Relaxed point defects in Mg2HgTe3 (Cc)

Each is one defect in a periodic cell, named by the atoms that it adds and removes. Nearby atoms may have rearranged, and its site needn't be the most stable one. Unless it was free, the lattice is the bulk crystal's, which may come from another functional.

Mg in place of one Te atom (Hg8Mg17Te23, charge +3, atomic moments summing to 0.6 μB), relaxed in r2SCAN+rVV10:
48
Lattice="6.6215 -6.8547 -7.4729 6.6215 6.8547 -7.4729 9.2111 -6.8547 7.4814" pbc="T T T"
Mg 11.915 -1.022 -11.302
Te 10.64 -3.321 -10.379
Te 14.594 -1.3 -10.386
Te 10.677 1.238 -10.282
Mg 10.842 -2.718 -7.75
Mg 10.513 1.425 -7.486
Mg 14.474 -5.663 -7.385
Hg 14.585 -1.106 -7.437
Te 13.185 1.246 -6.719
Te 17.138 -5.555 -6.637
Te 13.169 -3.39 -6.531
Te 9.269 -0.891 -6.519
Te 13.081 -7.813 -6.263
Te 9.16 3.644 -6.296
Mg 10.641 -8.132 -4.673
Mg 5.2 -3.344 -3.92
Hg 13.221 1.144 -3.933
Hg 5.235 1.167 -3.863
Hg 17.252 -5.55 -3.831
Mg 13.167 -3.401 -3.756
Mg 9.402 -1.095 -3.781
Mg 9.148 3.017 -3.576
Mg 13.542 -7.996 -3.513
Te 11.799 -5.781 -2.957
Hg 8.921 -5.564 -2.965
Te 3.826 -1.101 -3.029
Te 11.846 -10.182 -2.888
Te 16.118 -7.948 -2.818
Te 15.768 -3.393 -2.795
Te 7.802 -3.142 -2.768
Te 11.952 -1.105 -2.807
Te 7.8 0.886 -2.656
Hg 4.784 -2.534 -0.773
Mg 15.212 -12.542 -0.384
Mg 11.865 -10.157 -0.059
Mg 11.843 -5.634 -0.114
Hg 15.813 -7.84 -0.019
Mg 15.844 -3.296 -0.032
Hg 11.749 -1.089 0.046
Mg 7.785 -3.206 0.089
Te 14.518 -10.216 0.808
Te 14.465 -5.546 0.817
Te 10.451 -3.427 0.836
Te 10.608 -7.9 0.883
Te 14.484 -1.084 0.906
Mg 10.388 -8.021 3.646
Mg 10.636 -3.373 3.604
Te 9.278 -5.626 4.492

Mg in place of one Te atom (Hg8Mg17Te23, charge -1, atomic moments summing to 0.4 μB), relaxed in r2SCAN+rVV10:
48
Lattice="6.6215 -6.8547 -7.4729 6.6215 6.8547 -7.4729 9.2111 -6.8547 7.4814" pbc="T T T"
Mg 12.077 -1.158 -11.186
Mg 15.889 -3.373 -11.126
Te 14.717 -0.949 -10.45
Te 10.684 1.088 -10.23
Te 10.64 -3.392 -10.121
Hg 14.477 -1.292 -7.678
Mg 14.409 -5.802 -7.354
Mg 10.704 1.066 -7.435
Mg 6.724 3.428 -7.423
Hg 6.579 -1.168 -7.342
Mg 7.356 -5.774 -7.074
Mg 10.275 -3.645 -7.058
Te 17.136 -5.664 -6.522
Te 13.076 -3.489 -6.5
Te 9.291 -1.122 -6.42
Te 9.273 3.178 -6.41
Hg 9.283 -5.277 -4.851
Hg 5.421 1.104 -3.863
Mg 13.183 -7.88 -3.781
Hg 12.994 1.137 -3.792
Mg 17.215 -10.257 -3.692
Hg 17.172 -5.731 -3.651
Mg 5.484 -3.517 -3.69
Mg 13.27 -3.498 -3.702
Mg 9.212 -1.134 -3.619
Te 3.995 -1.252 -2.99
Te 11.781 -5.663 -2.874
Te 15.81 -8.042 -2.76
Te 11.917 -1.22 -2.754
Te 11.949 -10.199 -2.72
Te 15.889 -3.351 -2.748
Te 7.986 1.193 -2.673
Te 7.999 -3.396 -2.64
Mg 2.933 0.975 -1.73
Mg 11.731 -5.701 -0.114
Mg 12.044 -10.349 0.067
Mg 7.843 -3.214 0.105
Hg 11.971 -1.094 0.118
Hg 2.923 -0.805 0.4
Te 10.588 -8.077 0.836
Te 14.41 -5.636 0.821
Te 6.738 -5.696 0.908
Te 6.262 -1.091 0.943
Te 14.71 -10.511 0.992
Te 10.54 -3.41 1.005
Te 14.71 -1.075 0.983
Mg 10.557 -8.014 3.585
Te 9.425 -5.741 4.857

Hg in place of one Te atom (Hg9Mg16Te23, charge +2), relaxed in r2SCAN+rVV10:
48
Lattice="6.6215 -6.8547 -7.4729 6.6215 6.8547 -7.4729 9.2111 -6.8547 7.4814" pbc="T T T"
Mg 15.971 -3.424 -11.187
Mg 11.893 -1.053 -11.233
Te 10.59 -3.37 -10.334
Te 14.499 -1.253 -10.281
Te 10.606 1.17 -10.23
Hg 9.312 -5.769 -7.707
Mg 10.743 -3.154 -7.612
Mg 14.608 -5.696 -7.535
Mg 10.559 1.091 -7.46
Hg 14.501 -1.179 -7.382
Te 17.196 -5.648 -6.552
Te 13.21 1.211 -6.611
Te 13.197 -3.544 -6.505
Te 9.262 -1.17 -6.511
Te 9.212 3.346 -6.492
Hg 13.116 1.134 -3.803
Hg 5.404 1.208 -3.773
Mg 13.188 -7.996 -3.717
Hg 17.147 -5.695 -3.727
Mg 5.293 -3.469 -3.748
Mg 13.229 -3.407 -3.727
Mg 9.322 -1.123 -3.747
Hg 9.182 -5.719 -3.103
Te 15.83 -8.029 -2.873
Te 3.963 -1.124 -2.933
Te 11.924 -10.24 -2.758
Te 11.935 -5.694 -2.797
Te 15.834 -3.374 -2.805
Te 7.889 -3.302 -2.77
Te 11.91 -1.178 -2.792
Te 8.028 1.152 -2.817
Mg 15.488 -12.557 -0.188
Hg 4.285 -1.711 -0.245
Hg 15.812 -7.943 -0.073
Mg 15.841 -3.407 -0.051
Mg 11.936 -10.269 0.017
Mg 11.897 -5.736 0.001
Mg 7.974 -3.378 0.033
Hg 11.868 -1.126 0.059
Te 10.591 -8.014 0.912
Te 14.52 -5.651 0.893
Te 10.582 -3.481 0.923
Te 14.564 -10.286 0.971
Te 6.678 -1.083 0.97
Te 14.599 -1.14 0.962
Mg 10.503 -8.009 3.674
Mg 10.556 -3.411 3.687
Te 9.264 -5.701 4.598

Hg in place of one Te atom (Hg9Mg16Te23, charge -2), relaxed in r2SCAN+rVV10:
48
Lattice="6.6215 -6.8547 -7.4729 6.6215 6.8547 -7.4729 9.2111 -6.8547 7.4814" pbc="T T T"
Mg 12.152 -1.103 -11.217
Te 14.77 -1.002 -10.408
Te 10.713 -3.309 -10.256
Te 10.694 1.122 -10.314
Hg 9.231 -5.719 -8.242
Hg 14.584 -1.251 -7.661
Hg 6.61 -1.106 -7.452
Mg 10.653 1.116 -7.532
Mg 6.726 3.324 -7.461
Mg 14.505 -5.871 -7.391
Mg 10.626 -3.309 -7.377
Te 13.281 1.139 -6.657
Te 17.203 -5.704 -6.563
Te 13.298 -3.497 -6.526
Te 9.299 -1.059 -6.487
Te 9.259 3.196 -6.48
Hg 9.524 -7.533 -5.923
Hg 9.933 -4.745 -5.135
Hg 12.972 1.137 -3.87
Mg 13.23 -7.965 -3.793
Hg 17.191 -5.748 -3.696
Mg 13.264 -3.546 -3.725
Mg 9.187 -1.261 -3.686
Mg 9.166 3.383 -3.708
Mg 5.387 -3.365 -3.637
Hg 5.273 0.988 -3.599
Te 11.855 -10.228 -2.781
Te 15.865 -8.1 -2.815
Te 11.921 -5.747 -2.784
Te 7.982 -3.551 -2.776
Te 15.884 -3.393 -2.777
Te 11.879 -1.262 -2.845
Te 7.995 1.069 -2.7
Te 3.922 -1.236 -2.581
Mg 15.718 -12.608 -0.187
Mg 11.963 -10.306 -0.001
Mg 11.874 -5.74 -0.05
Mg 7.866 -3.301 -0.015
Hg 11.893 -1.203 0.016
Te 10.654 -8.046 0.939
Te 6.418 -1.155 0.943
Te 14.638 -1.191 0.923
Te 14.594 -10.373 1.001
Te 14.461 -5.684 0.994
Te 10.533 -3.495 0.974
Mg 10.642 -8.018 3.704
Mg 10.658 -3.481 3.766
Te 9.144 -5.751 4.507

Hg in place of one Te atom (Hg9Mg16Te23, charge -1, atomic moments summing to 0.6 μB), relaxed in r2SCAN+rVV10:
48
Lattice="6.6215 -6.8547 -7.4729 6.6215 6.8547 -7.4729 9.2111 -6.8547 7.4814" pbc="T T T"
Mg 15.782 -3.465 -11.146
Mg 12.033 -1.206 -11.14
Te 14.716 -0.985 -10.512
Te 10.675 1.099 -10.293
Te 10.602 -3.443 -10.126
Hg 14.583 -1.156 -7.717
Mg 10.615 1.173 -7.521
Mg 6.659 3.421 -7.468
Mg 14.503 -5.741 -7.407
Hg 6.617 -1.071 -7.439
Mg 10.534 -3.425 -7.273
Te 13.249 1.173 -6.668
Te 17.181 -5.647 -6.561
Te 13.248 -3.411 -6.553
Te 9.303 -1.057 -6.49
Te 9.221 3.314 -6.463
Hg 10.144 -7.67 -5.804
Hg 9.888 -4.848 -4.996
Hg 13.005 1.134 -3.862
Mg 13.272 -7.947 -3.742
Hg 17.179 -5.714 -3.697
Mg 5.418 -3.469 -3.717
Mg 13.295 -3.493 -3.743
Mg 9.187 -1.205 -3.694
Hg 5.256 0.986 -3.641
Te 11.86 -10.214 -2.818
Te 15.889 -8.072 -2.802
Te 11.966 -5.709 -2.783
Te 8.014 -3.535 -2.815
Te 15.897 -3.349 -2.777
Te 11.872 -1.241 -2.85
Te 3.969 -1.311 -2.7
Te 7.962 1.091 -2.708
Hg 2.543 0.621 -0.715
Mg 15.685 -12.632 -0.188
Mg 11.966 -10.283 -0.035
Mg 11.869 -5.701 -0.046
Mg 7.887 -3.334 -0.049
Hg 11.84 -1.148 -0.003
Te 14.6 -10.362 0.947
Te 10.627 -8.021 0.88
Te 14.469 -5.642 0.977
Te 10.521 -3.466 0.965
Te 14.557 -1.167 0.987
Te 6.518 -1.114 0.961
Mg 10.651 -8.013 3.646
Mg 10.605 -3.476 3.751
Te 9.156 -5.76 4.506
